Relaxed structures: I-42d AgAlTe2(101) on P63mc ZnO(11-20)

2 cells of AgAlTe2(101) on 3 of ZnO(11-20), with [1-1-1] along [1-101]; the film is strained by +4.4% and −2.9% in the plane and −0.2% along its normal. The learned potential PET-MAD placed the film on the substrate, for up to three pairs of terminations. DFT then relaxed up to 6 Å on each side of the interface, with the rest of the substrate held and the rest of the film rigid, and the same atoms of each slab alone.

The interface (16 Ag, 16 Al, 84 O, 32 Te and 84 Zn atoms), relaxed in r2SCAN+rVV10:
232
Lattice="5.2019 5.5981 0 -10.4037 5.5981 0 0 0 57.6" pbc="T T F"
O -4.56 4.628 7.084
O 0.642 4.628 7.084
O -7.161 6.578 7.081
O -1.959 6.578 7.081
O 3.242 6.578 7.081
O -4.56 10.227 7.084
Zn -0.137 0.711 7.327
Zn -7.939 4.895 7.329
Zn -2.737 4.895 7.329
Zn 2.465 4.895 7.329
Zn -5.339 6.309 7.327
Zn -0.137 6.309 7.327
O 0.631 1.844 8.703
Zn -2.601 1.911 8.652
Zn -5.202 3.692 8.65
Zn 0 3.692 8.65
O -1.97 3.761 8.702
O 3.232 3.761 8.702
O -4.571 7.442 8.703
O 0.631 7.442 8.703
Zn -7.803 7.509 8.652
Zn -2.601 7.509 8.652
Zn -5.202 9.29 8.65
O -1.97 9.359 8.702
Zn -0.009 0.916 10.333
Zn -7.811 4.683 10.335
O -4.584 4.651 10.3
Zn -2.61 4.683 10.335
O 0.618 4.651 10.3
Zn 2.592 4.683 10.335
O -7.186 6.548 10.299
Zn -5.211 6.514 10.333
O -1.984 6.548 10.299
Zn -0.009 6.514 10.333
O 3.218 6.548 10.299
O -4.584 10.249 10.3
Zn -2.599 1.866 11.922
O 0.627 1.866 11.922
Zn -5.2 3.732 11.922
O -1.974 3.732 11.922
Zn 0.002 3.732 11.922
O 3.228 3.732 11.922
Zn -7.801 7.464 11.922
O -4.574 7.464 11.922
Zn -2.599 7.464 11.922
O 0.627 7.464 11.922
Zn -5.2 9.33 11.922
O -1.974 9.33 11.922
Zn 0.002 0.933 13.538
Zn -7.801 4.665 13.538
O -4.574 4.665 13.538
Zn -2.599 4.665 13.538
O 0.627 4.665 13.538
Zn 2.603 4.665 13.538
O -7.175 6.531 13.538
Zn -5.2 6.531 13.538
O -1.974 6.531 13.538
Zn 0.002 6.531 13.538
O 3.228 6.531 13.538
O -4.574 10.263 13.538
Zn -2.599 1.866 15.154
O 0.627 1.866 15.154
Zn -5.2 3.732 15.154
O -1.974 3.732 15.154
Zn 0.002 3.732 15.154
O 3.228 3.732 15.154
Zn -7.801 7.464 15.154
O -4.574 7.464 15.154
Zn -2.599 7.464 15.154
O 0.627 7.464 15.154
Zn -5.2 9.33 15.154
O -1.974 9.33 15.154
Zn 0.002 0.933 16.77
Zn -7.801 4.665 16.77
O -4.574 4.665 16.77
Zn -2.599 4.665 16.77
O 0.627 4.665 16.77
Zn 2.603 4.665 16.77
O -7.175 6.531 16.77
Zn -5.2 6.531 16.77
O -1.974 6.531 16.77
Zn 0.002 6.531 16.77
O 3.228 6.531 16.77
O -4.574 10.263 16.77
Zn -2.599 1.866 18.386
O 0.627 1.866 18.386
Zn -5.2 3.732 18.386
O -1.974 3.732 18.386
Zn 0.002 3.732 18.386
O 3.228 3.732 18.386
Zn -7.801 7.464 18.386
O -4.574 7.464 18.386
Zn -2.599 7.464 18.386
O 0.627 7.464 18.386
Zn -5.2 9.33 18.386
O -1.974 9.33 18.386
Zn 0.002 0.933 20.002
Zn -7.801 4.665 20.002
O -4.574 4.665 20.002
Zn -2.599 4.665 20.002
O 0.627 4.665 20.002
Zn 2.603 4.665 20.002
O -7.175 6.531 20.002
Zn -5.2 6.531 20.002
O -1.974 6.531 20.002
Zn 0.002 6.531 20.002
O 3.228 6.531 20.002
O -4.574 10.263 20.002
Zn -2.599 1.866 21.618
O 0.627 1.866 21.618
Zn -5.2 3.732 21.618
O -1.974 3.732 21.618
Zn 0.002 3.732 21.618
O 3.228 3.732 21.618
Zn -7.801 7.464 21.618
O -4.574 7.464 21.618
Zn -2.599 7.464 21.618
O 0.627 7.464 21.618
Zn -5.2 9.33 21.618
O -1.974 9.33 21.618
Zn -0.019 0.908 23.196
Zn 2.587 4.637 23.232
Zn -7.806 4.665 23.231
O -4.584 4.665 23.24
Zn -2.612 4.685 23.204
O 0.615 4.689 23.232
O -7.157 6.515 23.21
O -1.974 6.54 23.233
O 3.214 6.499 23.194
O -4.581 10.245 23.243
Zn -5.189 6.537 23.25
Zn 0.002 6.555 23.267
O 0.648 1.882 24.749
Zn -2.647 1.868 24.762
O -1.989 3.707 24.772
Zn -0.021 3.729 24.838
O 3.235 3.668 24.805
Zn -7.79 7.402 24.841
Zn -2.593 7.473 24.848
O -1.994 9.328 24.826
Zn -5.234 3.772 24.872
O -4.578 7.432 24.914
O 0.586 7.49 24.936
Zn -5.2 9.302 24.853
Zn 0.018 0.871 26.305
O 3.227 6.414 26.268
Zn 2.498 4.595 26.389
Zn -2.576 4.672 26.386
O 0.553 4.728 26.444
O -7.17 6.393 26.438
O -4.562 4.688 26.492
Zn -5.23 6.548 26.539
O -1.999 6.536 26.464
O -4.548 10.208 26.488
Zn -7.762 4.516 26.572
Zn -0.036 6.564 26.57
Zn -2.272 1.913 27.803
O 0.575 1.854 27.827
O -1.896 3.717 27.882
Zn -7.975 7.397 27.896
O -1.714 8.997 27.902
O 2.967 3.597 27.958
Zn 0.025 3.662 28.026
Zn -5.597 9.618 28.002
Zn -5.039 3.635 28.088
Zn -2.689 7.417 28.098
O -4.932 7.741 28.253
O 0.891 7.342 28.394
Te -3.489 5.455 29.622
Te 3.922 6.029 29.758
Al -5.413 7.173 29.864
Al 1.336 6.675 29.977
Te -7.467 5.396 30.24
Te 0.344 4.33 30.63
Al -9.783 5.532 31.458
Al -2.078 4.653 31.636
Te -5.533 8.698 31.984
Te -3.728 2.65 32.115
Ag -6.268 3.876 32.341
Ag 2.213 3.54 32.616
Te -1.996 6.639 33.36
Te 0.598 1.376 33.588
Ag -2.082 1.674 34.151
Ag -4.577 7.225 34.171
Te -6.16 5.073 34.936
Te 1.642 5.073 34.936
Al -8.689 5.61 35.525
Al -0.886 5.61 35.525
Te -2.32 3.506 36.219
Te -4.921 9.104 36.219
Al -4.845 3.933 36.905
Al 2.958 3.933 36.905
Te -8.713 7.306 37.526
Te -0.91 7.306 37.526
Ag -0.948 2.227 38.279
Ag -3.549 7.825 38.279
Te -4.861 5.482 39.023
Te 2.942 5.482 39.023
Ag -7.502 6.078 39.709
Ag 0.301 6.078 39.709
Te -1.183 3.856 40.531
Te -3.784 9.454 40.531
Al -3.711 4.394 41.12
Al -6.312 9.992 41.12
Te -7.747 7.888 41.814
Te 0.056 7.888 41.814
Al 0.133 2.717 42.5
Al -2.468 8.315 42.5
Te -3.736 6.09 43.12
Te 4.067 6.09 43.12
Ag -6.374 6.609 43.874
Ag 1.429 6.609 43.874
Te -7.686 4.266 44.618
Te 0.117 4.266 44.618
Ag -2.524 4.862 45.304
Ag -5.125 10.46 45.304
Te -3.956 2.64 46.148
Te -6.557 8.238 46.148
Al 1.331 3.22 46.703
Al -1.269 8.818 46.703
Te -0.117 1.107 47.373
Te -2.718 6.705 47.373
Al -2.632 1.585 48.2
Al -5.233 7.183 48.2
Te -6.656 4.963 48.669
Te 1.147 4.963 48.669
Ag -1.741 4.83 49.08
Ag -4.342 10.428 49.08
Ag -4.506 3.826 49.71
Ag 3.297 3.826 49.71
Te -2.319 2.625 50.545
Te -4.92 8.223 50.545

The strained slab of I-42d AgAlTe2(101) alone (16 Ag, 16 Al and 32 Te atoms), relaxed in r2SCAN+rVV10:
64
Lattice="5.2019 5.5981 0 -10.4037 5.5981 0 0 0 34.56" pbc="T T F"
Te -0.894 0.616 6.724
Te -3.493 6.214 6.725
Te -7.453 4.574 7.622
Te 0.35 4.573 7.621
Al -5.675 6.406 8.007
Al 2.127 6.405 8.007
Al -2.057 5.126 8.587
Al -4.659 10.725 8.586
Te -3.455 2.963 9.352
Te -6.055 8.561 9.353
Ag -6.155 3.576 9.852
Ag 1.649 3.576 9.852
Te 0.561 1.106 10.704
Te -2.04 6.703 10.704
Ag -2.057 1.693 11.394
Ag -4.658 7.291 11.394
Te -6.165 5.081 12.222
Te 1.638 5.081 12.222
Al -8.693 5.619 12.811
Al -0.89 5.619 12.811
Te -2.325 3.514 13.506
Te -4.926 9.112 13.506
Al -4.849 3.941 14.191
Al 2.954 3.941 14.191
Te -8.718 7.314 14.812
Te -0.915 7.314 14.812
Ag -0.952 2.235 15.565
Ag -3.553 7.833 15.565
Te -4.865 5.49 16.309
Te 2.938 5.49 16.309
Ag -7.506 6.086 16.995
Ag 0.297 6.086 16.995
Te -1.187 3.865 17.817
Te -3.788 9.463 17.817
Al -3.716 4.402 18.406
Al 4.087 4.402 18.406
Te -7.751 7.896 19.101
Te 0.052 7.896 19.101
Al 0.129 2.725 19.786
Al -2.472 8.323 19.786
Te -3.74 6.098 20.407
Te 4.063 6.098 20.407
Ag -6.378 6.617 21.161
Ag 1.425 6.617 21.161
Te -7.691 4.274 21.904
Te 0.112 4.274 21.904
Ag -2.529 4.87 22.59
Ag -5.13 10.468 22.59
Te -3.96 2.648 23.434
Te -6.561 8.246 23.434
Al 1.327 3.228 23.99
Al -1.274 8.826 23.99
Te -0.121 1.115 24.659
Te -2.722 6.713 24.659
Al -2.637 1.593 25.486
Al -5.237 7.191 25.486
Te -6.661 4.971 25.956
Te 1.142 4.971 25.956
Ag -1.745 4.838 26.366
Ag -4.346 10.436 26.366
Ag -4.51 3.834 26.996
Ag 3.293 3.834 26.996
Te -2.324 2.633 27.831
Te -4.925 8.231 27.831

The interface (16 Ag, 16 Al, 84 O, 32 Te and 84 Zn atoms), relaxed in r2SCAN+rVV10:
232
Lattice="5.2019 5.5981 0 -10.4037 5.5981 0 0 0 57.6" pbc="T T F"
O -4.56 4.628 7.011
O 0.642 4.628 7.011
O -7.161 6.578 7.009
O -1.959 6.578 7.009
O 3.242 6.578 7.009
O -4.56 10.227 7.011
Zn -0.137 0.711 7.254
Zn -7.939 4.895 7.257
Zn -2.737 4.895 7.257
Zn 2.465 4.895 7.257
Zn -5.339 6.309 7.254
Zn -0.137 6.309 7.254
O 0.631 1.844 8.63
Zn -2.601 1.911 8.579
Zn -5.202 3.692 8.578
Zn 0 3.692 8.578
O -1.97 3.761 8.629
O 3.232 3.761 8.629
O -4.571 7.442 8.63
O 0.631 7.442 8.63
Zn -7.803 7.509 8.579
Zn -2.601 7.509 8.579
Zn -5.202 9.29 8.578
O -1.97 9.359 8.629
O -4.584 4.651 10.228
O 0.618 4.651 10.228
O -7.186 6.548 10.227
O -1.984 6.548 10.227
O 3.218 6.548 10.227
O -4.584 10.249 10.228
Zn -0.009 0.916 10.26
Zn -7.811 4.683 10.262
Zn -2.61 4.683 10.262
Zn 2.592 4.683 10.262
Zn -5.211 6.514 10.26
Zn -0.009 6.514 10.26
Zn -2.599 1.866 11.849
O 0.627 1.866 11.849
Zn -5.2 3.732 11.849
O -1.974 3.732 11.849
Zn 0.002 3.732 11.849
O 3.228 3.732 11.849
Zn -7.801 7.464 11.849
O -4.574 7.464 11.849
Zn -2.599 7.464 11.849
O 0.627 7.464 11.849
Zn -5.2 9.33 11.849
O -1.974 9.33 11.849
Zn 0.002 0.933 13.465
Zn -7.801 4.665 13.465
O -4.574 4.665 13.465
Zn -2.599 4.665 13.465
O 0.627 4.665 13.465
Zn 2.603 4.665 13.465
O -7.175 6.531 13.465
Zn -5.2 6.531 13.465
O -1.974 6.531 13.465
Zn 0.002 6.531 13.465
O 3.228 6.531 13.465
O -4.574 10.263 13.465
Zn -2.599 1.866 15.081
O 0.627 1.866 15.081
Zn -5.2 3.732 15.081
O -1.974 3.732 15.081
Zn 0.002 3.732 15.081
O 3.228 3.732 15.081
Zn -7.801 7.464 15.081
O -4.574 7.464 15.081
Zn -2.599 7.464 15.081
O 0.627 7.464 15.081
Zn -5.2 9.33 15.081
O -1.974 9.33 15.081
Zn 0.002 0.933 16.697
Zn -7.801 4.665 16.697
O -4.574 4.665 16.697
Zn -2.599 4.665 16.697
O 0.627 4.665 16.697
Zn 2.603 4.665 16.697
O -7.175 6.531 16.697
Zn -5.2 6.531 16.697
O -1.974 6.531 16.697
Zn 0.002 6.531 16.697
O 3.228 6.531 16.697
O -4.574 10.263 16.697
Zn -2.599 1.866 18.313
O 0.627 1.866 18.313
Zn -5.2 3.732 18.313
O -1.974 3.732 18.313
Zn 0.002 3.732 18.313
O 3.228 3.732 18.313
Zn -7.801 7.464 18.313
O -4.574 7.464 18.313
Zn -2.599 7.464 18.313
O 0.627 7.464 18.313
Zn -5.2 9.33 18.313
O -1.974 9.33 18.313
Zn 0.002 0.933 19.929
Zn -7.801 4.665 19.929
O -4.574 4.665 19.929
Zn -2.599 4.665 19.929
O 0.627 4.665 19.929
Zn 2.603 4.665 19.929
O -7.175 6.531 19.929
Zn -5.2 6.531 19.929
O -1.974 6.531 19.929
Zn 0.002 6.531 19.929
O 3.228 6.531 19.929
O -4.574 10.263 19.929
Zn -2.599 1.866 21.546
O 0.627 1.866 21.546
Zn -5.2 3.732 21.546
O -1.974 3.732 21.546
Zn 0.002 3.732 21.546
O 3.228 3.732 21.546
Zn -7.801 7.464 21.546
O -4.574 7.464 21.546
Zn -2.599 7.464 21.546
O 0.627 7.464 21.546
Zn -5.2 9.33 21.546
O -1.974 9.33 21.546
Zn -7.8 4.678 23.149
Zn -5.209 6.524 23.149
O -1.968 6.498 23.129
O -4.571 10.288 23.133
Zn -0.004 0.952 23.167
Zn -2.596 4.635 23.183
O -4.572 4.667 23.156
O 0.621 4.651 23.163
Zn 2.591 4.66 23.168
O -7.183 6.545 23.165
Zn 0.006 6.515 23.15
O 3.225 6.52 23.157
O 0.644 7.447 24.743
O -4.569 7.511 24.724
Zn -2.598 7.451 24.71
O -1.971 9.311 24.736
Zn -5.236 9.363 24.716
Zn -2.587 1.822 24.786
O 0.589 1.875 24.784
Zn -5.195 3.7 24.759
O -1.982 3.694 24.802
Zn -0.002 3.749 24.799
O 3.202 3.767 24.812
Zn -7.848 7.505 24.758
Zn -7.831 4.714 26.311
O -4.592 4.689 26.346
O -1.939 6.412 26.275
O -7.178 6.546 26.33
Zn -5.219 6.525 26.302
O -4.597 10.337 26.32
Zn -2.633 4.59 26.438
O 0.628 4.687 26.406
Zn 0.027 6.556 26.406
Zn -0.011 1.005 26.483
Zn 2.606 4.641 26.513
O 3.206 6.536 26.472
Zn -2.633 7.478 27.67
Zn -5.171 9.133 27.683
Zn -2.811 1.997 27.88
Zn -5.406 3.87 27.945
O -4.494 7.402 27.889
O 0.5 7.719 27.869
O -2.137 9.266 27.86
O 0.732 1.986 27.958
Zn -0.084 3.745 27.997
O 3.387 3.653 28.02
Zn -7.762 7.444 27.99
O -2.025 3.742 28.122
Te 1.305 5.475 29.733
Te -5.958 5.986 29.711
Ag -3.339 4.383 29.979
Ag -2.132 9.306 30.224
Ag 1.048 2.897 30.359
Ag 3.651 4.137 30.42
Te -2.323 6.797 31.251
Te 0.215 0.66 31.459
Al -7.525 5.914 31.91
Al 0.217 6.269 31.933
Te -3.542 2.855 32.443
Te -6.287 8.193 32.664
Al -1.077 2.19 33.248
Al -3.739 7.79 33.281
Te 0.177 4.466 33.868
Te -7.614 4.351 34.003
Ag -5.004 3.912 34.657
Ag 2.799 3.912 34.657
Te -1.091 0.658 35.401
Te -3.692 6.256 35.401
Ag -8.854 5.66 36.087
Ag -1.051 5.66 36.087
Te -7.369 7.881 36.909
Te 0.433 7.881 36.909
Al -2.24 1.745 37.498
Al -4.841 7.343 37.498
Te -0.806 3.85 38.192
Te -3.407 9.448 38.192
Al -6.085 3.423 38.878
Al 1.718 3.423 38.878
Te -4.817 5.648 39.498
Te 2.986 5.648 39.498
Ag -2.179 5.128 40.252
Ag -4.779 10.727 40.252
Te 1.735 1.874 40.996
Te -0.866 7.472 40.996
Ag -6.028 6.876 41.682
Ag 1.775 6.876 41.682
Te -1.943 3.499 42.504
Te -4.544 9.098 42.504
Al 0.585 2.962 43.093
Al -2.016 8.56 43.093
Te -5.783 5.066 43.788
Te 2.019 5.066 43.788
Al -3.259 4.639 44.473
Al -5.86 10.237 44.473
Te 0.609 1.266 45.094
Te -1.991 6.864 45.094
Ag -7.16 6.38 45.84
Ag 0.643 6.38 45.84
Te -3.24 3.109 46.599
Te -5.841 8.707 46.599
Ag -0.68 2.284 47.359
Ag -3.281 7.882 47.359
Te -6.976 4.58 47.965
Te 0.826 4.58 47.965
Al -4.407 4.167 48.726
Al 3.396 4.167 48.726
Al -8.379 6.232 49.348
Al -0.576 6.232 49.348
Te -0.542 0.703 49.659
Te -3.143 6.301 49.659
Te -7.062 7.996 50.618
Te 0.741 7.996 50.618

The strained slab of I-42d AgAlTe2(101) alone (16 Ag, 16 Al and 32 Te atoms), relaxed in r2SCAN+rVV10:
64
Lattice="5.2019 5.5981 0 -10.4037 5.5981 0 0 0 34.56" pbc="T T F"
Te -6.516 5.638 6.711
Te 1.287 5.638 6.713
Ag 0.744 3.195 7.457
Ag -1.859 8.795 7.46
Ag -4.493 4.538 8.156
Ag 3.31 4.538 8.158
Te 0.221 0.894 8.608
Te -2.38 6.492 8.607
Al -7.552 6.076 9.041
Al 0.25 6.076 9.042
Te -3.601 2.622 9.877
Te -6.201 8.219 9.878
Al -1.045 2.209 10.527
Al -3.645 7.807 10.527
Te -7.595 4.446 11.126
Te 0.207 4.445 11.127
Ag -4.991 3.904 11.897
Ag 2.812 3.904 11.897
Te -1.077 0.649 12.641
Te -3.678 6.247 12.641
Ag -8.84 5.651 13.327
Ag -1.038 5.651 13.327
Te -7.356 7.873 14.149
Te 0.447 7.873 14.149
Al -2.227 1.737 14.738
Al -4.828 7.335 14.738
Te -0.793 3.841 15.432
Te -3.394 9.439 15.432
Al -6.071 3.414 16.118
Al 1.732 3.414 16.118
Te -4.803 5.639 16.738
Te 2.999 5.639 16.738
Ag -2.165 5.12 17.492
Ag -4.766 10.718 17.492
Te -8.656 7.464 18.236
Te -0.853 7.464 18.236
Ag -6.015 6.868 18.922
Ag 1.788 6.868 18.922
Te -1.93 3.491 19.744
Te -4.531 9.089 19.744
Al 0.598 2.953 20.333
Al -2.003 8.551 20.333
Te -5.77 5.058 21.027
Te 2.033 5.057 21.027
Al -3.246 4.63 21.713
Al -5.847 10.228 21.713
Te 0.623 1.258 22.334
Te -1.978 6.856 22.334
Ag -7.146 6.372 23.08
Ag 0.656 6.372 23.08
Te -3.227 3.1 23.839
Te -5.828 8.698 23.839
Ag -0.667 2.276 24.599
Ag -3.267 7.874 24.599
Te -6.963 4.572 25.205
Te 0.84 4.572 25.205
Al -4.393 4.158 25.966
Al 3.409 4.158 25.966
Al -8.366 6.224 26.587
Al -0.563 6.224 26.587
Te -0.528 0.694 26.899
Te -3.129 6.292 26.899
Te -7.049 7.987 27.858
Te 0.754 7.987 27.858
